Relaxed structures from a DFT study of these cases, among others:
- a parallel bilayer of PtSe2 on HfSe2 in AbC AbC stacking; sites lettered from the bottom, anions in capitals, strained to a common lattice
- a parallel bilayer of PtSe2 on HfSe2 in AbC BcA stacking; sites lettered from the bottom, anions in capitals, strained to a common lattice
- a parallel bilayer of PtSe2 on HfSe2 midway between AbC AbC and AbC BcA stacking; sites lettered from the bottom, anions in capitals, strained to a common lattice
- a parallel bilayer of PtSe2 on HfSe2 in AbC CaB stacking; sites lettered from the bottom, anions in capitals, strained to a common lattice
- a parallel bilayer of PtSe2 on HfSe2 sliding from AbC AbC to AbC BcA stacking; sites lettered from the bottom, anions in capitals, strained to a common lattice
- a parallel bilayer of PtSe2 on HfSe2 with its upper layer shifted 1/6 of the cell's long diagonal from AbC CaB stacking; sites lettered from the bottom, anions in capitals, strained to a common lattice
- a parallel bilayer of PtSe2 on HfSe2 with its upper layer shifted 5/12 of the cell's long diagonal from AbC CaB stacking; sites lettered from the bottom, anions in capitals, strained to a common lattice
- a parallel bilayer of PtSe2 on HfSe2 with its upper layer shifted 7/12 of the cell's long diagonal from AbC CaB stacking; sites lettered from the bottom, anions in capitals, strained to a common lattice

They can include metastable forms, forms that only their symmetry keeps from distorting, and reference structures, such as a clean host or a free molecule. Many lattices were held, and may come from another functional.

A free-standing sheet (1 Hf, 1 Pt and 4 Se atoms), relaxed in r2SCAN+rVV10:
6
Lattice="3.2182 -1.858 0 3.2182 1.858 0 0 0 23" pbc="T T F"
Se 0 0 6.737
Hf 2.145 0 8.311
Se 4.291 0 9.883
Se 4.291 0 13.64
Pt 0 0 14.951
Se 2.145 0 16.262

A free-standing sheet (1 Hf, 1 Pt and 4 Se atoms), relaxed in r2SCAN+rVV10 with the layers' lateral shift held:
6
Lattice="3.2182 -1.858 0 3.2182 1.858 0 0 0 23" pbc="T T F"
Se 0.001 0 6.879
Hf 2.149 0 8.452
Se 4.287 0 10.024
Se 5.367 0 13.499
Pt 1.071 0 14.809
Se 3.217 0 16.121

A free-standing sheet (1 Hf, 1 Pt and 4 Se atoms), relaxed in r2SCAN+rVV10:
6
Lattice="3.2182 -1.858 0 3.2182 1.858 0 0 0 23" pbc="T T F"
Se 0 0 7.098
Hf 2.145 0 8.671
Se 4.291 0 10.245
Se 0 0 13.282
Pt 2.145 0 14.587
Se 4.291 0 15.901

A free-standing sheet (1 Hf, 1 Pt and 4 Se atoms), relaxed in r2SCAN+rVV10 with the layers' lateral shift held:
6
Lattice="3.2182 -1.858 0 3.2182 1.858 0 0 0 23" pbc="T T F"
Se 6.435 0 7.049
Hf 2.145 0 8.622
Se 4.293 0 10.196
Se 0.534 0 13.33
Pt 2.684 0 14.637
Se 4.828 0 15.951

A free-standing sheet (1 Hf, 1 Pt and 4 Se atoms), relaxed in r2SCAN+rVV10 with the layers' lateral shift held:
6
Lattice="3.2182 -1.858 0 3.2182 1.858 0 0 0 23" pbc="T T F"
Se 6.435 0 6.996
Hf 2.147 0 8.569
Se 4.291 0 10.143
Se 1.071 0 13.381
Pt 3.22 0 14.691
Se 5.363 0 16.003

A free-standing sheet (1 Hf, 1 Pt and 4 Se atoms), relaxed in r2SCAN+rVV10 with the layers' lateral shift held:
6
Lattice="3.2182 -1.858 0 3.2182 1.858 0 0 0 23" pbc="T T F"
Se 6.435 0 6.996
Hf 2.148 0 8.569
Se 4.289 0 10.142
Se 1.609 0 13.381
Pt 3.755 0 14.692
Se 5.899 0 16.004

A free-standing sheet (1 Hf, 1 Pt and 4 Se atoms), relaxed in r2SCAN+rVV10:
6
Lattice="3.2182 -1.858 0 3.2182 1.858 0 0 0 23" pbc="T T F"
Se 0 0 7.015
Hf 2.145 0 8.588
Se 4.291 0 10.162
Se 2.145 0 13.362
Pt 4.291 0 14.673
Se 0 0 15.985

A free-standing sheet (1 Hf, 1 Pt and 4 Se atoms), relaxed in r2SCAN+rVV10 with the layers' lateral shift held:
6
Lattice="3.2182 -1.858 0 3.2182 1.858 0 0 0 23" pbc="T T F"
Se 0 0 6.867
Hf 2.141 0 8.44
Se 4.295 0 10.013
Se 3.216 0 13.51
Pt 5.365 0 14.821
Se 1.074 0 16.132

A free-standing sheet (1 Hf, 1 Pt and 4 Se atoms), relaxed in rev-vdW-DF2:
6
Lattice="3.2242 -1.8615 0 3.2242 1.8615 0 0 0 24" pbc="T T F"
Se 0 0 7.261
Hf 2.149 0 8.849
Se 4.299 0 10.436
Se 4.299 0 14.087
Pt 0 0 15.413
Se 2.149 0 16.738

A free-standing sheet (1 Hf, 1 Pt and 4 Se atoms), relaxed in rev-vdW-DF2 with the layers' lateral shift held:
6
Lattice="3.2242 -1.8615 0 3.2242 1.8615 0 0 0 24" pbc="T T F"
Se 0 0 7.4
Hf 2.154 0 8.989
Se 4.294 0 10.576
Se 5.377 0 13.948
Pt 1.073 0 15.273
Se 3.223 0 16.599

A free-standing sheet (1 Hf, 1 Pt and 4 Se atoms), relaxed in rev-vdW-DF2:
6
Lattice="3.2242 -1.8615 0 3.2242 1.8615 0 0 0 24" pbc="T T F"
Se 0 0 7.634
Hf 2.149 0 9.222
Se 4.299 0 10.813
Se 0 0 13.717
Pt 2.149 0 15.035
Se 4.299 0 16.364

A free-standing sheet (1 Hf, 1 Pt and 4 Se atoms), relaxed in rev-vdW-DF2 with the layers' lateral shift held:
6
Lattice="3.2242 -1.8615 0 3.2242 1.8615 0 0 0 24" pbc="T T F"
Se 6.446 0 7.58
Hf 2.15 0 9.168
Se 4.301 0 10.758
Se 0.535 0 13.77
Pt 2.689 0 15.091
Se 4.837 0 16.419

A free-standing sheet (1 Hf, 1 Pt and 4 Se atoms), relaxed in rev-vdW-DF2 with the layers' lateral shift held:
6
Lattice="3.2242 -1.8615 0 3.2242 1.8615 0 0 0 24" pbc="T T F"
Se 6.445 0 7.52
Hf 2.154 0 9.108
Se 4.297 0 10.697
Se 1.074 0 13.829
Pt 3.226 0 15.152
Se 5.374 0 16.479

A free-standing sheet (1 Hf, 1 Pt and 4 Se atoms), relaxed in rev-vdW-DF2 with the layers' lateral shift held:
6
Lattice="3.2242 -1.8615 0 3.2242 1.8615 0 0 0 24" pbc="T T F"
Se 6.446 0 7.514
Hf 2.155 0 9.101
Se 4.296 0 10.69
Se 1.612 0 13.835
Pt 3.762 0 15.16
Se 5.911 0 16.486

A free-standing sheet (1 Hf, 1 Pt and 4 Se atoms), relaxed in rev-vdW-DF2:
6
Lattice="3.2242 -1.8615 0 3.2242 1.8615 0 0 0 24" pbc="T T F"
Se 0 0 7.528
Hf 2.149 0 9.116
Se 4.299 0 10.705
Se 2.149 0 13.82
Pt 4.299 0 15.145
Se 0 0 16.471

A free-standing sheet (1 Hf, 1 Pt and 4 Se atoms), relaxed in rev-vdW-DF2 with the layers' lateral shift held:
6
Lattice="3.2242 -1.8615 0 3.2242 1.8615 0 0 0 24" pbc="T T F"
Se 0.002 0 7.385
Hf 2.142 0 8.973
Se 4.305 0 10.561
Se 3.222 0 13.963
Pt 5.375 0 15.288
Se 1.076 0 16.614

A free-standing sheet (1 Hf, 1 Pt and 4 Se atoms), relaxed in optB86b-vdW:
6
Lattice="3.2206 -1.8594 0 3.2206 1.8594 0 0 0 24" pbc="T T F"
Se 0 0 7.259
Hf 2.147 0 8.848
Se 4.294 0 10.437
Se 4.294 0 14.087
Pt 0 0 15.414
Se 2.147 0 16.741

A free-standing sheet (1 Hf, 1 Pt and 4 Se atoms), relaxed in optB86b-vdW with the layers' lateral shift held:
6
Lattice="3.2206 -1.8594 0 3.2206 1.8594 0 0 0 24" pbc="T T F"
Se 0.001 0 7.397
Hf 2.151 0 8.987
Se 4.29 0 10.576
Se 5.371 0 13.949
Pt 1.071 0 15.275
Se 3.219 0 16.603

A free-standing sheet (1 Hf, 1 Pt and 4 Se atoms), relaxed in optB86b-vdW:
6
Lattice="3.2206 -1.8594 0 3.2206 1.8594 0 0 0 24" pbc="T T F"
Se 0 0 7.628
Hf 2.147 0 9.217
Se 4.294 0 10.81
Se 0 0 13.72
Pt 2.147 0 15.04
Se 4.294 0 16.371

A free-standing sheet (1 Hf, 1 Pt and 4 Se atoms), relaxed in optB86b-vdW with the layers' lateral shift held:
6
Lattice="3.2206 -1.8594 0 3.2206 1.8594 0 0 0 24" pbc="T T F"
Se 6.439 0 7.574
Hf 2.148 0 9.163
Se 4.296 0 10.754
Se 0.534 0 13.774
Pt 2.686 0 15.096
Se 4.832 0 16.425

A free-standing sheet (1 Hf, 1 Pt and 4 Se atoms), relaxed in optB86b-vdW with the layers' lateral shift held:
6
Lattice="3.2206 -1.8594 0 3.2206 1.8594 0 0 0 24" pbc="T T F"
Se 6.438 0 7.515
Hf 2.152 0 9.104
Se 4.293 0 10.695
Se 1.072 0 13.831
Pt 3.222 0 15.156
Se 5.367 0 16.484

A free-standing sheet (1 Hf, 1 Pt and 4 Se atoms), relaxed in optB86b-vdW with the layers' lateral shift held:
6
Lattice="3.2206 -1.8594 0 3.2206 1.8594 0 0 0 24" pbc="T T F"
Se 6.439 0 7.509
Hf 2.153 0 9.098
Se 4.291 0 10.689
Se 1.611 0 13.836
Pt 3.758 0 15.163
Se 5.904 0 16.49

A free-standing sheet (1 Hf, 1 Pt and 4 Se atoms), relaxed in optB86b-vdW:
6
Lattice="3.2206 -1.8594 0 3.2206 1.8594 0 0 0 24" pbc="T T F"
Se 0 0 7.524
Hf 2.147 0 9.113
Se 4.294 0 10.704
Se 2.147 0 13.821
Pt 4.294 0 15.148
Se 0 0 16.476

A free-standing sheet (1 Hf, 1 Pt and 4 Se atoms), relaxed in optB86b-vdW with the layers' lateral shift held:
6
Lattice="3.2206 -1.8594 0 3.2206 1.8594 0 0 0 24" pbc="T T F"
Se 0.002 0 7.381
Hf 2.139 0 8.971
Se 4.3 0 10.56
Se 3.218 0 13.964
Pt 5.369 0 15.291
Se 1.075 0 16.618

A free-standing sheet (1 Hf, 1 Pt and 4 Se atoms), relaxed in LDA:
6
Lattice="3.1839 -1.8382 0 3.1839 1.8382 0 0 0 23" pbc="T T F"
Se 0 0 6.858
Hf 2.123 0 8.425
Se 4.245 0 9.991
Se 4.245 0 13.547
Pt 0 0 14.845
Se 2.123 0 16.142

A free-standing sheet (1 Hf, 1 Pt and 4 Se atoms), relaxed in LDA with the layers' lateral shift held:
6
Lattice="3.1839 -1.8382 0 3.1839 1.8382 0 0 0 23" pbc="T T F"
Se 6.367 0 7.005
Hf 2.126 0 8.572
Se 4.242 0 10.139
Se 5.309 0 13.4
Pt 1.059 0 14.697
Se 3.184 0 15.995

A free-standing sheet (1 Hf, 1 Pt and 4 Se atoms), relaxed in LDA:
6
Lattice="3.1839 -1.8382 0 3.1839 1.8382 0 0 0 23" pbc="T T F"
Se 0 0 7.27
Hf 2.123 0 8.836
Se 4.245 0 10.411
Se 0 0 13.135
Pt 2.123 0 14.426
Se 4.245 0 15.728

A free-standing sheet (1 Hf, 1 Pt and 4 Se atoms), relaxed in LDA with the layers' lateral shift held:
6
Lattice="3.1839 -1.8382 0 3.1839 1.8382 0 0 0 23" pbc="T T F"
Se 6.364 0 7.21
Hf 2.126 0 8.777
Se 4.246 0 10.349
Se 0.528 0 13.195
Pt 2.656 0 14.488
Se 4.776 0 15.789

A free-standing sheet (1 Hf, 1 Pt and 4 Se atoms), relaxed in LDA with the layers' lateral shift held:
6
Lattice="3.1839 -1.8382 0 3.1839 1.8382 0 0 0 23" pbc="T T F"
Se 6.363 0 7.139
Hf 2.13 0 8.705
Se 4.243 0 10.275
Se 1.06 0 13.265
Pt 3.186 0 14.562
Se 5.306 0 15.861

A free-standing sheet (1 Hf, 1 Pt and 4 Se atoms), relaxed in LDA with the layers' lateral shift held:
6
Lattice="3.1839 -1.8382 0 3.1839 1.8382 0 0 0 23" pbc="T T F"
Se 6.364 0 7.125
Hf 2.13 0 8.691
Se 4.242 0 10.261
Se 1.592 0 13.278
Pt 3.715 0 14.577
Se 5.837 0 15.874

A free-standing sheet (1 Hf, 1 Pt and 4 Se atoms), relaxed in LDA:
6
Lattice="3.1839 -1.8382 0 3.1839 1.8382 0 0 0 23" pbc="T T F"
Se 0 0 7.138
Hf 2.123 0 8.703
Se 4.245 0 10.273
Se 2.123 0 13.266
Pt 4.245 0 14.565
Se 0 0 15.862

A free-standing sheet (1 Hf, 1 Pt and 4 Se atoms), relaxed in LDA with the layers' lateral shift held:
6
Lattice="3.1839 -1.8382 0 3.1839 1.8382 0 0 0 23" pbc="T T F"
Se 0.003 0 6.987
Hf 2.114 0 8.553
Se 4.25 0 10.121
Se 3.182 0 13.418
Pt 5.308 0 14.716
Se 1.062 0 16.013

A free-standing sheet (1 Hf, 1 Pt and 4 Se atoms), relaxed in r2SCAN+rVV10 with the layers' lateral shift held:
6
Lattice="3.2182 -1.858 0 3.2182 1.858 0 0 0 23" pbc="T T F"
Se 3.217 1.857 6.945
Hf 2.147 -0.003 8.519
Se 4.29 0.005 10.091
Se 1.072 0.461 13.433
Pt 3.219 0.466 14.743
Se 5.363 0.466 16.055
